Relaxed structures from a DFT study of C2H6 adsorbed on N/Ti-terminated TiN(100)

They can include metastable forms and reference structures, such as a clean host or a free molecule. Learned potentials proposed many of the starting structures, and made any amorphous part.

A slab (C2H6N48Ti48), relaxed in rev-vdW-DF2 with the first 48 atoms held:
104
Lattice="10.7848 0 0 -4.148 9.9552 0 0 0 25" pbc="T T F"
N 0.01 0 6
Ti 2.084 0.415 6
N 4.158 0.83 6
Ti 6.232 1.244 6
N 8.306 1.659 6
Ti -0.405 2.074 6
N 1.669 2.489 6
Ti 3.743 2.904 6
N 5.817 3.318 6
Ti 7.891 3.733 6
N -0.82 4.148 6
Ti 1.254 4.563 6
N 3.328 4.978 6
Ti 5.402 5.392 6
N 7.476 5.807 6
Ti -1.234 6.222 6
N 0.84 6.637 6
Ti 2.914 7.052 6
N 4.988 7.466 6
Ti 7.062 7.881 6
N -1.649 8.296 6
Ti 0.425 8.711 6
N 2.499 9.126 6
Ti 4.573 9.54 6
Ti 0.01 0 8.115
N 2.084 0.415 8.115
Ti 4.158 0.83 8.115
N 6.232 1.244 8.115
Ti 8.306 1.659 8.115
N -0.405 2.074 8.115
Ti 1.669 2.489 8.115
N 3.743 2.904 8.115
Ti 5.817 3.318 8.115
N 7.891 3.733 8.115
Ti -0.82 4.148 8.115
N 1.254 4.563 8.115
Ti 3.328 4.978 8.115
N 5.402 5.392 8.115
Ti 7.476 5.807 8.115
N -1.234 6.222 8.115
Ti 0.84 6.637 8.115
N 2.914 7.052 8.115
Ti 4.988 7.466 8.115
N 7.062 7.881 8.115
Ti -1.649 8.296 8.115
N 0.425 8.711 8.115
Ti 2.499 9.126 8.115
N 4.573 9.54 8.115
N 0.01 0 10.243
Ti 2.084 0.415 10.222
N 4.158 0.83 10.243
Ti 6.232 1.247 10.225
N 8.306 1.659 10.243
Ti -0.405 2.074 10.222
N 1.67 2.489 10.243
Ti 3.745 2.904 10.224
N 5.817 3.318 10.24
Ti 7.888 3.734 10.225
N -0.82 4.148 10.243
Ti 1.254 4.563 10.221
N 3.329 4.978 10.243
Ti 5.405 5.39 10.225
N 7.477 5.807 10.24
Ti -1.236 6.222 10.223
N 0.839 6.636 10.243
Ti 2.914 7.051 10.222
N 4.987 7.466 10.243
Ti 7.062 7.88 10.224
N -1.649 8.296 10.243
Ti 0.425 8.71 10.222
N 2.499 9.126 10.243
Ti 4.573 9.541 10.221
Ti 0.01 0 12.237
Ti 4.158 0.83 12.237
Ti 8.307 1.657 12.235
Ti 1.668 2.489 12.237
Ti 5.816 3.319 12.241
Ti -0.818 4.148 12.236
Ti 3.327 4.978 12.235
Ti 7.478 5.806 12.239
Ti 0.84 6.637 12.237
Ti 4.987 7.468 12.235
Ti -1.649 8.296 12.237
Ti 2.499 9.125 12.237
N 2.084 0.415 12.389
N 6.233 1.243 12.389
N -0.404 2.074 12.389
N 3.742 2.904 12.389
N 7.894 3.733 12.381
N 1.254 4.563 12.388
N 5.4 5.393 12.38
N -1.234 6.222 12.389
N 2.913 7.052 12.389
N 7.061 7.882 12.39
N 0.425 8.711 12.388
N 4.573 9.54 12.388
H 6.497 3.227 14.721
H 6.788 5.805 14.761
H 5.078 4.091 15.385
C 6.144 3.874 15.545
C 6.974 5.15 15.631
H 8.052 4.934 15.673
H 6.228 3.272 16.463
H 6.715 5.741 16.521

A slab (C2H6N48Ti48), relaxed in rev-vdW-DF2 with the first 48 atoms held:
104
Lattice="10.7848 0 0 -4.148 9.9552 0 0 0 25" pbc="T T F"
N 0.01 0 6
Ti 2.084 0.415 6
N 4.158 0.83 6
Ti 6.232 1.244 6
N 8.306 1.659 6
Ti -0.405 2.074 6
N 1.669 2.489 6
Ti 3.743 2.904 6
N 5.817 3.318 6
Ti 7.891 3.733 6
N -0.82 4.148 6
Ti 1.254 4.563 6
N 3.328 4.978 6
Ti 5.402 5.392 6
N 7.476 5.807 6
Ti -1.234 6.222 6
N 0.84 6.637 6
Ti 2.914 7.052 6
N 4.988 7.466 6
Ti 7.062 7.881 6
N -1.649 8.296 6
Ti 0.425 8.711 6
N 2.499 9.126 6
Ti 4.573 9.54 6
Ti 0.01 0 8.115
N 2.084 0.415 8.115
Ti 4.158 0.83 8.115
N 6.232 1.244 8.115
Ti 8.306 1.659 8.115
N -0.405 2.074 8.115
Ti 1.669 2.489 8.115
N 3.743 2.904 8.115
Ti 5.817 3.318 8.115
N 7.891 3.733 8.115
Ti -0.82 4.148 8.115
N 1.254 4.563 8.115
Ti 3.328 4.978 8.115
N 5.402 5.392 8.115
Ti 7.476 5.807 8.115
N -1.234 6.222 8.115
Ti 0.84 6.637 8.115
N 2.914 7.052 8.115
Ti 4.988 7.466 8.115
N 7.062 7.881 8.115
Ti -1.649 8.296 8.115
N 0.425 8.711 8.115
Ti 2.499 9.126 8.115
N 4.573 9.54 8.115
N 0.011 0 10.244
Ti 2.089 0.417 10.226
N 4.158 0.829 10.241
Ti 6.227 1.242 10.226
N 8.306 1.659 10.243
Ti -0.403 2.075 10.221
N 1.669 2.489 10.242
Ti 3.743 2.898 10.226
N 5.817 3.319 10.242
Ti 7.892 3.734 10.222
N -0.819 4.148 10.242
Ti 1.254 4.561 10.221
N 3.328 4.977 10.243
Ti 5.403 5.394 10.222
N 7.477 5.807 10.243
Ti -1.235 6.221 10.222
N 0.84 6.638 10.243
Ti 2.914 7.053 10.221
N 4.988 7.466 10.242
Ti 7.061 7.881 10.222
N -1.649 8.296 10.243
Ti 0.425 8.716 10.226
N 2.499 9.126 10.242
Ti 4.572 9.539 10.221
Ti 0.01 0 12.237
Ti 8.308 1.659 12.235
Ti 1.667 2.49 12.235
Ti 5.818 3.32 12.235
Ti -0.82 4.148 12.237
Ti 3.329 4.979 12.236
Ti 7.477 5.807 12.237
Ti 0.84 6.635 12.236
Ti 4.988 7.466 12.237
Ti -1.65 8.295 12.236
Ti 2.502 9.124 12.234
Ti 4.159 0.829 12.25
N 2.082 0.414 12.388
N 6.235 1.244 12.383
N -0.405 2.074 12.388
N 3.743 2.908 12.385
N 7.891 3.733 12.389
N 1.254 4.563 12.388
N 5.403 5.392 12.388
N -1.234 6.222 12.388
N 2.914 7.051 12.388
N 7.062 7.881 12.388
N 0.426 8.707 12.386
N 4.574 9.54 12.389
H 3.804 1.595 14.743
H 0.475 9.954 14.837
H 6.295 1.886 15.147
C 4.366 0.91 15.404
C 5.612 1.592 15.96
H 3.67 0.602 16.199
H 5.354 2.499 16.527
H 6.17 0.925 16.633

A slab (C2H6N48Ti48), relaxed in rev-vdW-DF2 with the first 48 atoms held:
104
Lattice="10.7848 0 0 -4.148 9.9552 0 0 0 25" pbc="T T F"
N 0.01 0 6
Ti 2.084 0.415 6
N 4.158 0.83 6
Ti 6.232 1.244 6
N 8.306 1.659 6
Ti -0.405 2.074 6
N 1.669 2.489 6
Ti 3.743 2.904 6
N 5.817 3.318 6
Ti 7.891 3.733 6
N -0.82 4.148 6
Ti 1.254 4.563 6
N 3.328 4.978 6
Ti 5.402 5.392 6
N 7.476 5.807 6
Ti -1.234 6.222 6
N 0.84 6.637 6
Ti 2.914 7.052 6
N 4.988 7.466 6
Ti 7.062 7.881 6
N -1.649 8.296 6
Ti 0.425 8.711 6
N 2.499 9.126 6
Ti 4.573 9.54 6
Ti 0.01 0 8.115
N 2.084 0.415 8.115
Ti 4.158 0.83 8.115
N 6.232 1.244 8.115
Ti 8.306 1.659 8.115
N -0.405 2.074 8.115
Ti 1.669 2.489 8.115
N 3.743 2.904 8.115
Ti 5.817 3.318 8.115
N 7.891 3.733 8.115
Ti -0.82 4.148 8.115
N 1.254 4.563 8.115
Ti 3.328 4.978 8.115
N 5.402 5.392 8.115
Ti 7.476 5.807 8.115
N -1.234 6.222 8.115
Ti 0.84 6.637 8.115
N 2.914 7.052 8.115
Ti 4.988 7.466 8.115
N 7.062 7.881 8.115
Ti -1.649 8.296 8.115
N 0.425 8.711 8.115
Ti 2.499 9.126 8.115
N 4.573 9.54 8.115
N 0.01 0 10.242
Ti 2.083 0.414 10.221
N 4.159 0.83 10.243
Ti 6.238 1.247 10.226
N 8.306 1.659 10.241
Ti -0.41 2.072 10.226
N 1.668 2.488 10.243
Ti 3.745 2.905 10.221
N 5.817 3.318 10.242
Ti 7.891 3.728 10.226
N -0.82 4.148 10.243
Ti 1.255 4.564 10.222
N 3.329 4.978 10.242
Ti 5.402 5.391 10.221
N 7.476 5.806 10.243
Ti -1.234 6.223 10.222
N 0.84 6.637 10.242
Ti 2.914 7.05 10.222
N 4.988 7.467 10.243
Ti 7.062 7.883 10.221
N -1.649 8.296 10.242
Ti 0.424 8.71 10.222
N 2.499 9.126 10.242
Ti 4.573 9.546 10.226
Ti 4.157 0.829 12.236
Ti 1.671 2.489 12.236
Ti 5.815 3.321 12.235
Ti -0.819 4.15 12.236
Ti 3.328 4.978 12.237
Ti 7.477 5.808 12.237
Ti 0.84 6.637 12.236
Ti 4.988 7.465 12.236
Ti -1.649 8.296 12.237
Ti 2.498 9.124 12.234
Ti -4.135 9.953 12.234
Ti 8.306 1.659 12.251
N 2.085 0.415 12.388
N 6.228 1.243 12.385
N -0.401 2.075 12.385
N 3.743 2.904 12.388
N 7.891 3.736 12.388
N 1.255 4.563 12.388
N 5.402 5.393 12.388
N -1.234 6.222 12.388
N 2.914 7.052 12.389
N 7.062 7.881 12.389
N 0.425 8.711 12.388
N 4.574 9.538 12.384
H 7.422 1.712 14.742
H 9.213 1.59 14.804
H 3.997 9.269 15.162
C 8.284 1.475 15.389
C 8.161 0.067 15.966
H 8.309 2.245 16.174
H 4.86 9.782 16.625
H 3.09 9.909 16.553

A slab (C2H6N48Ti48), relaxed in rev-vdW-DF2 with the first 48 atoms held:
104
Lattice="10.7848 0 0 -4.148 9.9552 0 0 0 25" pbc="T T F"
N 0.01 0 6
Ti 2.084 0.415 6
N 4.158 0.83 6
Ti 6.232 1.244 6
N 8.306 1.659 6
Ti -0.405 2.074 6
N 1.669 2.489 6
Ti 3.743 2.904 6
N 5.817 3.318 6
Ti 7.891 3.733 6
N -0.82 4.148 6
Ti 1.254 4.563 6
N 3.328 4.978 6
Ti 5.402 5.392 6
N 7.476 5.807 6
Ti -1.234 6.222 6
N 0.84 6.637 6
Ti 2.914 7.052 6
N 4.988 7.466 6
Ti 7.062 7.881 6
N -1.649 8.296 6
Ti 0.425 8.711 6
N 2.499 9.126 6
Ti 4.573 9.54 6
Ti 0.01 0 8.115
N 2.084 0.415 8.115
Ti 4.158 0.83 8.115
N 6.232 1.244 8.115
Ti 8.306 1.659 8.115
N -0.405 2.074 8.115
Ti 1.669 2.489 8.115
N 3.743 2.904 8.115
Ti 5.817 3.318 8.115
N 7.891 3.733 8.115
Ti -0.82 4.148 8.115
N 1.254 4.563 8.115
Ti 3.328 4.978 8.115
N 5.402 5.392 8.115
Ti 7.476 5.807 8.115
N -1.234 6.222 8.115
Ti 0.84 6.637 8.115
N 2.914 7.052 8.115
Ti 4.988 7.466 8.115
N 7.062 7.881 8.115
Ti -1.649 8.296 8.115
N 0.425 8.711 8.115
Ti 2.499 9.126 8.115
N 4.573 9.54 8.115
N 0.01 0 10.243
Ti 2.089 0.417 10.226
N 4.158 0.83 10.241
Ti 6.227 1.242 10.226
N 8.305 1.659 10.244
Ti -0.403 2.075 10.222
N 1.669 2.489 10.242
Ti 3.743 2.898 10.226
N 5.817 3.318 10.242
Ti 7.892 3.734 10.222
N -0.82 4.148 10.242
Ti 1.254 4.561 10.221
N 3.328 4.977 10.243
Ti 5.403 5.394 10.222
N 7.476 5.807 10.242
Ti -1.235 6.22 10.222
N 0.84 6.638 10.243
Ti 2.914 7.054 10.221
N 4.987 7.467 10.242
Ti 7.06 7.88 10.222
N -1.649 8.296 10.242
Ti 0.425 8.717 10.226
N 2.499 9.126 10.242
Ti 4.571 9.539 10.221
Ti 0.009 0 12.235
Ti 8.306 1.659 12.237
Ti 1.667 2.49 12.235
Ti 5.819 3.32 12.235
Ti -0.82 4.148 12.237
Ti 3.328 4.979 12.236
Ti 7.476 5.807 12.236
Ti 0.84 6.635 12.236
Ti 4.988 7.466 12.237
Ti -1.651 8.294 12.234
Ti 2.501 9.125 12.236
Ti 4.158 0.83 12.252
N 2.082 0.414 12.385
N 6.235 1.245 12.388
N -0.405 2.074 12.389
N 3.742 2.908 12.385
N 7.891 3.733 12.388
N 1.254 4.563 12.388
N 5.403 5.393 12.388
N -1.235 6.222 12.388
N 2.914 7.051 12.388
N 7.062 7.881 12.389
N 0.425 8.706 12.385
N 4.573 9.54 12.388
H 4.03 1.73 14.759
H 0.156 9.908 14.766
H 1.867 0.492 15.232
C 4.013 0.821 15.385
C 2.636 0.612 16.01
H 4.801 0.944 16.143
H 2.347 1.467 16.638
H -1.533 9.667 16.643

A slab (C2H6N48Ti48), relaxed in rev-vdW-DF2 with the first 48 atoms held:
104
Lattice="10.7848 0 0 -4.148 9.9552 0 0 0 25" pbc="T T F"
N 0.01 0 6
Ti 2.084 0.415 6
N 4.158 0.83 6
Ti 6.232 1.244 6
N 8.306 1.659 6
Ti -0.405 2.074 6
N 1.669 2.489 6
Ti 3.743 2.904 6
N 5.817 3.318 6
Ti 7.891 3.733 6
N -0.82 4.148 6
Ti 1.254 4.563 6
N 3.328 4.978 6
Ti 5.402 5.392 6
N 7.476 5.807 6
Ti -1.234 6.222 6
N 0.84 6.637 6
Ti 2.914 7.052 6
N 4.988 7.466 6
Ti 7.062 7.881 6
N -1.649 8.296 6
Ti 0.425 8.711 6
N 2.499 9.126 6
Ti 4.573 9.54 6
Ti 0.01 0 8.115
N 2.084 0.415 8.115
Ti 4.158 0.83 8.115
N 6.232 1.244 8.115
Ti 8.306 1.659 8.115
N -0.405 2.074 8.115
Ti 1.669 2.489 8.115
N 3.743 2.904 8.115
Ti 5.817 3.318 8.115
N 7.891 3.733 8.115
Ti -0.82 4.148 8.115
N 1.254 4.563 8.115
Ti 3.328 4.978 8.115
N 5.402 5.392 8.115
Ti 7.476 5.807 8.115
N -1.234 6.222 8.115
Ti 0.84 6.637 8.115
N 2.914 7.052 8.115
Ti 4.988 7.466 8.115
N 7.062 7.881 8.115
Ti -1.649 8.296 8.115
N 0.425 8.711 8.115
Ti 2.499 9.126 8.115
N 4.573 9.54 8.115
N 0.01 0 10.24
Ti 2.082 0.413 10.223
N 4.158 0.83 10.244
Ti 6.236 1.246 10.225
N 8.306 1.659 10.239
Ti -0.409 2.071 10.225
N 1.669 2.489 10.243
Ti 3.745 2.905 10.222
N 5.817 3.318 10.243
Ti 7.891 3.728 10.226
N -0.82 4.148 10.243
Ti 1.255 4.564 10.222
N 3.329 4.977 10.242
Ti 5.402 5.39 10.222
N 7.476 5.807 10.244
Ti -1.234 6.224 10.222
N 0.839 6.637 10.242
Ti 2.913 7.05 10.222
N 4.988 7.467 10.243
Ti 7.062 7.884 10.223
N -1.65 8.296 10.243
Ti 0.423 8.71 10.222
N 2.499 9.125 10.242
Ti 4.575 9.545 10.225
Ti 0.011 0.001 12.238
Ti 4.158 0.829 12.237
Ti 8.305 1.658 12.244
Ti 1.67 2.489 12.236
Ti 5.817 3.319 12.237
Ti -0.819 4.15 12.235
Ti 3.328 4.977 12.237
Ti 7.476 5.807 12.237
Ti 0.84 6.637 12.236
Ti 4.987 7.465 12.235
Ti -1.649 8.296 12.238
Ti 2.497 9.124 12.234
N 2.084 0.415 12.389
N 6.23 1.243 12.389
N -0.402 2.075 12.383
N 3.743 2.903 12.388
N 7.891 3.735 12.389
N 1.254 4.563 12.389
N 5.402 5.392 12.388
N -1.234 6.222 12.388
N 2.913 7.051 12.389
N 7.061 7.88 12.39
N 0.425 8.71 12.388
N 4.571 9.538 12.38
H 8.835 2.049 14.7
H 5.918 9.738 14.846
H 7.764 0.711 15.219
C 8.647 1.305 15.497
C 9.873 0.427 15.721
H -0.009 1.027 15.906
H 8.39 1.884 16.396
H 5.586 9.71 16.581
